Relaxed surfaces of GeS2 (P42/nmc)

Miller indices refer to the conventional cell with roughly a = 7.1 Å, c = 11.0 Å. A slab's termination, or an adsorbate's site, needn't be the most stable one. Unless it was free, the lattice is the bulk crystal's, which may come from another functional.

A (001) slab (8 Ge and 16 S atoms), relaxed in r2SCAN+rVV10 with the first 8 atoms held:
24
Lattice="7.0736 0 0 0 7.0736 0 0 0 24.6081" pbc="T T F"
Ge 1.768 3.556 10.792
Ge 1.768 7.055 10.792
S 1.768 1.768 12.138
S 1.768 5.305 12.197
S 5.305 1.768 12.411
S 5.305 5.305 12.47
Ge 5.305 0.019 13.816
Ge 5.305 3.518 13.816
S 1.768 5.305 6.937
S 5.305 5.305 7.008
Ge 0.027 5.305 8.354
Ge 3.509 5.305 8.354
S 3.617 0.085 9.565
S 6.993 0.085 9.565
S 3.617 3.452 9.565
S 6.993 3.452 9.565
S 0.081 3.622 15.043
S 3.456 3.622 15.043
S 0.081 6.988 15.043
S 3.456 6.988 15.043
Ge 3.564 1.768 16.254
Ge 7.046 1.768 16.254
S 1.768 1.768 17.6
S 5.305 1.768 17.671
